Relaxed structures from a DFT study of cyclo[C(CCH)CCHCHCH] adsorbed on Al/Ni-terminated NiAl(110)

They can include metastable forms and reference structures, such as a clean host or a free molecule. Learned potentials proposed many of the starting structures, and made any amorphous part.

A slab (Al32C7H4Ni32), relaxed in rev-vdW-DF2 with the first 32 atoms held:
75
Lattice="9.9787 0 0 -3.3262 9.408 0 0 0 22.5" pbc="T T F"
Ni 0 0 6
Al 2.495 0 6
Ni 4.989 0 6
Al 7.484 0 6
Al -0.832 2.352 6
Ni 1.663 2.352 6
Al 4.158 2.352 6
Ni 6.652 2.352 6
Ni -1.663 4.704 6
Al 0.832 4.704 6
Ni 3.326 4.704 6
Al 5.821 4.704 6
Al -2.495 7.056 6
Ni 0 7.056 6
Al 2.495 7.056 6
Ni 4.989 7.056 6
Al 0.832 1.176 8.037
Ni 3.326 1.176 8.037
Al 5.821 1.176 8.037
Ni 8.316 1.176 8.037
Ni 0 3.528 8.037
Al 2.495 3.528 8.037
Ni 4.989 3.528 8.037
Al 7.484 3.528 8.037
Al -0.832 5.88 8.037
Ni 1.663 5.88 8.037
Al 4.158 5.88 8.037
Ni 6.653 5.88 8.037
Ni -1.663 8.232 8.037
Al 0.832 8.232 8.037
Ni 3.326 8.232 8.037
Al 5.821 8.232 8.037
Al 2.498 0.015 10.014
Al 4.127 2.348 10.017
Ni 1.645 2.363 10.02
Ni 6.626 2.352 10.022
Al 0.812 4.703 10.04
Ni -0.018 7.057 10.007
Ni 4.945 7.082 10.047
Ni 5.016 0.003 10.077
Al 7.485 0.026 10.058
Ni 9.96 0.023 10.052
Al 9.121 2.355 10.091
Ni 3.33 4.721 10.07
Al 5.808 4.744 10.079
Ni 8.282 4.728 10.071
Al 7.471 7.047 10.064
Al 2.48 7.06 10.083
Ni 4.922 3.484 11.905
Ni -1.601 8.306 11.926
Ni 3.289 1.183 11.959
Ni 0 3.564 11.989
Ni 1.594 5.841 11.976
Al 5.955 8.179 12.025
Ni 3.229 8.302 12.039
Ni 8.323 1.182 12.149
Al 5.739 1.261 12.147
Al 7.48 3.508 12.097
Ni 6.7 5.842 12.099
Al 0.79 8.218 12.14
Al 0.833 1.21 12.162
Al 2.465 3.523 12.184
Al -0.837 5.908 12.173
Al 4.058 5.868 12.251
C 4.511 8.701 13.445
C 7.007 0.388 13.555
C 5.386 6.376 13.67
C 5.334 7.779 14.159
H 6.595 0.673 14.536
H 6.417 4.641 14.635
C 6.289 5.719 14.559
C 6.226 7.908 15.263
C 6.799 6.662 15.498
H 6.413 8.827 15.817
H 7.508 6.434 16.293

A slab (Al32C7H4Ni32), relaxed in rev-vdW-DF2 with the first 32 atoms held:
75
Lattice="9.9787 0 0 -3.3262 9.408 0 0 0 22.5" pbc="T T F"
Ni 0 0 6
Al 2.495 0 6
Ni 4.989 0 6
Al 7.484 0 6
Al -0.832 2.352 6
Ni 1.663 2.352 6
Al 4.158 2.352 6
Ni 6.652 2.352 6
Ni -1.663 4.704 6
Al 0.832 4.704 6
Ni 3.326 4.704 6
Al 5.821 4.704 6
Al -2.495 7.056 6
Ni 0 7.056 6
Al 2.495 7.056 6
Ni 4.989 7.056 6
Al 0.832 1.176 8.037
Ni 3.326 1.176 8.037
Al 5.821 1.176 8.037
Ni 8.316 1.176 8.037
Ni 0 3.528 8.037
Al 2.495 3.528 8.037
Ni 4.989 3.528 8.037
Al 7.484 3.528 8.037
Al -0.832 5.88 8.037
Ni 1.663 5.88 8.037
Al 4.158 5.88 8.037
Ni 6.653 5.88 8.037
Ni -1.663 8.232 8.037
Al 0.832 8.232 8.037
Ni 3.326 8.232 8.037
Al 5.821 8.232 8.037
Ni 6.696 2.327 10.047
Ni 1.682 2.351 10.007
Al 0.851 4.705 10.041
Ni 0.019 7.045 10.02
Al -2.464 7.059 10.017
Ni 5.016 7.056 10.022
Al -0.835 9.393 10.013
Al -0.817 2.348 10.083
Al 4.171 2.361 10.064
Ni 3.36 4.68 10.071
Al 5.833 4.664 10.079
Ni 8.312 4.687 10.07
Al 2.521 7.053 10.091
Ni 1.682 9.385 10.052
Al 4.157 9.382 10.058
Ni 6.626 9.405 10.077
Ni 3.264 1.101 11.926
Ni 6.719 5.923 11.905
Ni 8.413 1.107 12.038
Al 5.687 1.229 12.024
Ni 0.068 3.566 11.976
Ni 1.663 5.844 11.989
Ni -1.625 8.225 11.958
Al 0.873 1.189 12.14
Ni 4.941 3.565 12.099
Al 4.162 5.9 12.098
Al 5.903 8.146 12.147
Ni 3.319 8.227 12.149
Al 2.499 3.5 12.173
Al -0.802 5.884 12.184
Al 0.83 8.198 12.162
Al 7.583 3.54 12.253
C 7.13 0.703 13.443
C 4.637 9.02 13.554
C 6.254 3.029 13.671
C 6.307 1.625 14.158
H 5.048 8.737 14.537
C 5.35 3.684 14.562
H 5.221 4.762 14.638
C 5.415 1.494 15.262
C 4.841 2.739 15.5
H 5.23 0.575 15.816
H 4.133 2.966 16.296

A slab (Al32C7H4Ni32), relaxed in rev-vdW-DF2 with the first 32 atoms held:
75
Lattice="9.9787 0 0 -3.3262 9.408 0 0 0 22.5" pbc="T T F"
Ni 0 0 6
Al 2.495 0 6
Ni 4.989 0 6
Al 7.484 0 6
Al -0.832 2.352 6
Ni 1.663 2.352 6
Al 4.158 2.352 6
Ni 6.652 2.352 6
Ni -1.663 4.704 6
Al 0.832 4.704 6
Ni 3.326 4.704 6
Al 5.821 4.704 6
Al -2.495 7.056 6
Ni 0 7.056 6
Al 2.495 7.056 6
Ni 4.989 7.056 6
Al 0.832 1.176 8.037
Ni 3.326 1.176 8.037
Al 5.821 1.176 8.037
Ni 8.316 1.176 8.037
Ni 0 3.528 8.037
Al 2.495 3.528 8.037
Ni 4.989 3.528 8.037
Al 7.484 3.528 8.037
Al -0.832 5.88 8.037
Ni 1.663 5.88 8.037
Al 4.158 5.88 8.037
Ni 6.653 5.88 8.037
Ni -1.663 8.232 8.037
Al 0.832 8.232 8.037
Ni 3.326 8.232 8.037
Al 5.821 8.232 8.037
Ni 0.004 0 10.029
Al 7.484 0.023 10.021
Ni 1.645 2.331 10.028
Al 4.147 2.324 10.049
Al 9.129 2.333 10.04
Ni 3.367 4.675 10.041
Ni 5.039 7.073 10.045
Al -0.832 9.384 10.029
Ni 1.668 9.386 10.018
Ni 6.619 2.409 10.129
Ni -1.656 4.682 10.07
Al 0.861 4.701 10.052
Al 5.848 4.729 10.082
Al -2.47 7.047 10.084
Ni 0.056 7.034 10.065
Al 2.512 7.038 10.069
Ni -0.026 3.496 11.926
Ni 3.364 8.316 11.948
Ni 3.282 1.102 11.957
Ni 8.304 1.147 11.975
Ni 4.902 3.485 12.011
Al 4.172 6.02 12.038
Ni -1.622 8.267 11.987
Al 2.425 3.455 12.121
Ni 1.681 5.843 12.085
Al -0.81 5.905 12.102
Ni 6.678 5.907 12.14
Al 0.813 1.167 12.197
Al 5.796 1.151 12.152
Al 7.537 3.477 12.243
Al 0.858 8.233 12.162
Al 5.857 8.255 12.191
C 4.014 4.438 13.445
C 2.821 5.137 13.558
C 6.498 4.674 13.686
C 5.211 4.083 14.141
H 2.521 5.518 14.546
C 7.467 4.07 14.556
H -1.457 4.345 14.607
C 5.453 3.207 15.241
C 6.816 3.206 15.49
H 4.688 2.647 15.777
H 7.32 2.646 16.277

A slab (Al32C7H4Ni32), relaxed in rev-vdW-DF2 with the first 32 atoms held:
75
Lattice="9.9787 0 0 -3.3262 9.408 0 0 0 22.5" pbc="T T F"
Ni 0 0 6
Al 2.495 0 6
Ni 4.989 0 6
Al 7.484 0 6
Al -0.832 2.352 6
Ni 1.663 2.352 6
Al 4.158 2.352 6
Ni 6.652 2.352 6
Ni -1.663 4.704 6
Al 0.832 4.704 6
Ni 3.326 4.704 6
Al 5.821 4.704 6
Al -2.495 7.056 6
Ni 0 7.056 6
Al 2.495 7.056 6
Ni 4.989 7.056 6
Al 0.832 1.176 8.037
Ni 3.326 1.176 8.037
Al 5.821 1.176 8.037
Ni 8.316 1.176 8.037
Ni 0 3.528 8.037
Al 2.495 3.528 8.037
Ni 4.989 3.528 8.037
Al 7.484 3.528 8.037
Al -0.832 5.88 8.037
Ni 1.663 5.88 8.037
Al 4.158 5.88 8.037
Ni 6.653 5.88 8.037
Ni -1.663 8.232 8.037
Al 0.832 8.232 8.037
Ni 3.326 8.232 8.037
Al 5.821 8.232 8.037
Ni 4.957 0.018 10.046
Ni 9.966 0.004 10.027
Al 4.163 2.35 10.049
Ni 1.646 2.351 9.989
Ni 6.627 2.357 10.049
Ni 3.314 4.73 10.03
Ni 4.983 7.058 10.013
Al 7.467 7.066 10.039
Al 4.154 9.402 10.048
Al 2.493 0.028 10.084
Al -0.832 2.376 10.09
Ni -1.647 4.724 10.072
Al 0.807 4.729 10.074
Al 5.804 4.685 10.085
Ni -0.024 7.059 10.065
Al 2.468 7.061 10.083
Al 2.523 3.521 11.879
Ni 8.31 1.152 11.979
Ni 6.639 5.906 11.958
Ni -1.7 8.239 11.966
Ni 3.33 8.239 11.994
Al 0.814 1.149 12.134
Al 5.877 1.115 12.105
Ni 3.332 1.251 12.138
Ni 5.027 3.456 12.137
Al 7.479 3.522 12.13
Al 4.171 5.915 12.115
Ni 1.652 5.957 12.127
Ni -0.021 3.462 12.202
Al -0.907 5.937 12.187
Al 5.804 8.233 12.181
Al 0.808 8.287 12.163
C 1.37 4.159 13.429
C 3.447 2.661 13.586
C 0.333 5.071 13.581
C 2.532 3.701 14.149
C 4.694 2.882 14.295
H 5.445 2.107 14.463
H -0.002 5.352 14.593
C 3.248 4.455 15.134
C 4.529 3.954 15.24
H 2.827 5.298 15.68
H 5.292 4.28 15.945

A slab (Al32C7H4Ni32), relaxed in rev-vdW-DF2 with the first 32 atoms held:
75
Lattice="9.9787 0 0 -3.3262 9.408 0 0 0 22.5" pbc="T T F"
Ni 0 0 6
Al 2.495 0 6
Ni 4.989 0 6
Al 7.484 0 6
Al -0.832 2.352 6
Ni 1.663 2.352 6
Al 4.158 2.352 6
Ni 6.652 2.352 6
Ni -1.663 4.704 6
Al 0.832 4.704 6
Ni 3.326 4.704 6
Al 5.821 4.704 6
Al -2.495 7.056 6
Ni 0 7.056 6
Al 2.495 7.056 6
Ni 4.989 7.056 6
Al 0.832 1.176 8.037
Ni 3.326 1.176 8.037
Al 5.821 1.176 8.037
Ni 8.316 1.176 8.037
Ni 0 3.528 8.037
Al 2.495 3.528 8.037
Ni 4.989 3.528 8.037
Al 7.484 3.528 8.037
Al -0.832 5.88 8.037
Ni 1.663 5.88 8.037
Al 4.158 5.88 8.037
Ni 6.653 5.88 8.037
Ni -1.663 8.232 8.037
Al 0.832 8.232 8.037
Ni 3.326 8.232 8.037
Al 5.821 8.232 8.037
Al 2.487 0.006 10.004
Ni 4.976 0.023 10.017
Ni 1.616 2.353 10.041
Al 4.121 2.366 10.032
Ni -1.659 4.707 10.007
Al 0.833 4.707 10.032
Ni 3.326 4.702 10.018
Al 5.821 4.707 10.023
Ni 0.049 7.052 10.024
Ni 6.637 2.321 10.079
Al 9.122 2.327 10.092
Al -2.472 7.053 10.056
Al 2.515 7.068 10.062
Ni 4.999 7.099 10.12
Al 4.15 9.401 10.098
Ni 6.655 9.388 10.078
Ni 3.196 1.185 11.92
Ni 4.96 3.565 11.942
Ni -1.504 8.237 11.909
Ni 0.001 3.581 11.95
Ni 6.679 5.829 11.953
Ni 1.66 5.862 11.96
Al 5.613 1.285 12.132
Ni 8.117 1.282 12.099
Ni 3.434 8.042 12.106
Al 0.752 1.189 12.25
Al 2.466 3.532 12.168
Al 7.473 3.589 12.152
Al 4.183 5.801 12.174
Al -0.81 5.896 12.167
Al 0.926 8.293 12.17
Al 5.993 8.117 12.259
C 7.055 0.137 13.368
C 2.418 9.091 13.542
C 9.499 0.044 13.741
C 8.189 0.594 14.112
C 0.449 0.644 14.649
H 2.085 8.813 14.552
H 1.499 0.37 14.745
C 8.361 1.489 15.216
C -0.264 1.515 15.526
H 7.565 2.037 15.718
H 0.19 2.103 16.323
